Relaxed structures: Fm-3m LiCl(100) on I4/mmm Ba2ZrS4(001)

2 cells of LiCl(100) on 1 of Ba2ZrS4(001), with [010] along [010]; the film is strained by −2.4% and −2.4% in the plane and +1.9% along its normal. The learned potential PET-MAD placed the film on the substrate, for up to three pairs of terminations. DFT then relaxed up to 6 Å on each side of the interface, with the rest of the substrate held and the rest of the film rigid, and the same atoms of each slab alone.

The interface (6 Ba, 16 Cl, 16 Li, 12 S and 3 Zr atoms), relaxed in r2SCAN+rVV10:
53
Lattice="4.9585 0 0 0 4.9585 0 0 0 56" pbc="T T F"
S 4.952 4.953 7.035
Ba 2.486 2.478 7.469
S 0.006 2.477 9.609
Zr 0.003 4.956 9.573
S 2.48 4.956 9.608
Ba 2.479 2.479 11.844
S 0 0 12.187
S 2.479 2.479 14.911
Ba 0 0 15.254
S 2.479 0 17.49
S 0 2.479 17.49
Zr 2.479 2.479 17.49
Ba 0 0 19.726
S 2.479 2.479 20.069
S 0 0 22.793
Ba 2.479 2.479 23.136
S 2.478 0.004 25.375
Zr 4.956 0.003 25.385
S 4.955 2.481 25.375
Ba 2.466 2.495 27.611
S 0.008 4.948 27.916
Li 0.026 4.926 30.356
Cl 0.036 2.443 30.778
Cl 2.508 4.913 30.776
Li 2.517 2.433 31.257
Li 0.035 2.439 33.475
Cl 2.513 2.437 33.547
Cl 0.033 4.918 33.491
Li 2.511 4.915 33.48
Cl 0.033 2.438 36.096
Li 2.512 2.438 36.096
Li 0.033 4.917 36.096
Cl 2.512 4.917 36.096
Li 0.033 2.438 38.685
Cl 2.512 2.438 38.685
Cl 0.033 4.917 38.685
Li 2.512 4.917 38.685
Cl 0.033 2.438 41.275
Li 2.512 2.438 41.275
Li 0.033 4.917 41.275
Cl 2.512 4.917 41.275
Li 0.033 2.438 43.865
Cl 2.512 2.438 43.865
Cl 0.033 4.917 43.865
Li 2.512 4.917 43.865
Cl 0.034 2.436 46.425
Cl 2.513 4.915 46.425
Li 2.519 2.441 46.492
Li 0.039 4.92 46.492
Li 0.035 2.44 48.878
Li 2.515 4.919 48.878
Cl 2.515 2.436 49.063
Cl 0.035 4.915 49.063

The strained slab of Fm-3m LiCl(100) alone (16 Cl and 16 Li atoms), relaxed in r2SCAN+rVV10:
32
Lattice="4.9585 0 0 0 4.9585 0 0 0 32" pbc="T T F"
Cl 0.032 2.434 6.915
Cl 2.512 4.909 6.917
Li 2.509 2.434 7.108
Li 0.029 4.918 7.115
Li 0.028 2.437 9.471
Li 2.507 4.913 9.48
Cl 2.511 2.432 9.559
Cl 0.03 4.912 9.56
Cl 0.032 2.434 12.118
Li 2.511 2.434 12.118
Li 0.032 4.913 12.118
Cl 2.511 4.913 12.118
Li 0.032 2.434 14.708
Cl 2.511 2.434 14.708
Cl 0.032 4.913 14.708
Li 2.511 4.913 14.708
Cl 0.032 2.434 17.298
Li 2.511 2.434 17.298
Li 0.032 4.913 17.298
Cl 2.511 4.913 17.298
Li 0.032 2.434 19.888
Cl 2.511 2.434 19.888
Cl 0.032 4.913 19.888
Li 2.511 4.913 19.888
Cl 0.032 2.433 22.447
Cl 2.511 4.912 22.447
Li 2.517 2.438 22.515
Li 0.038 4.917 22.515
Li 0.034 2.436 24.9
Li 2.513 4.915 24.9
Cl 2.513 2.433 25.085
Cl 0.034 4.912 25.085
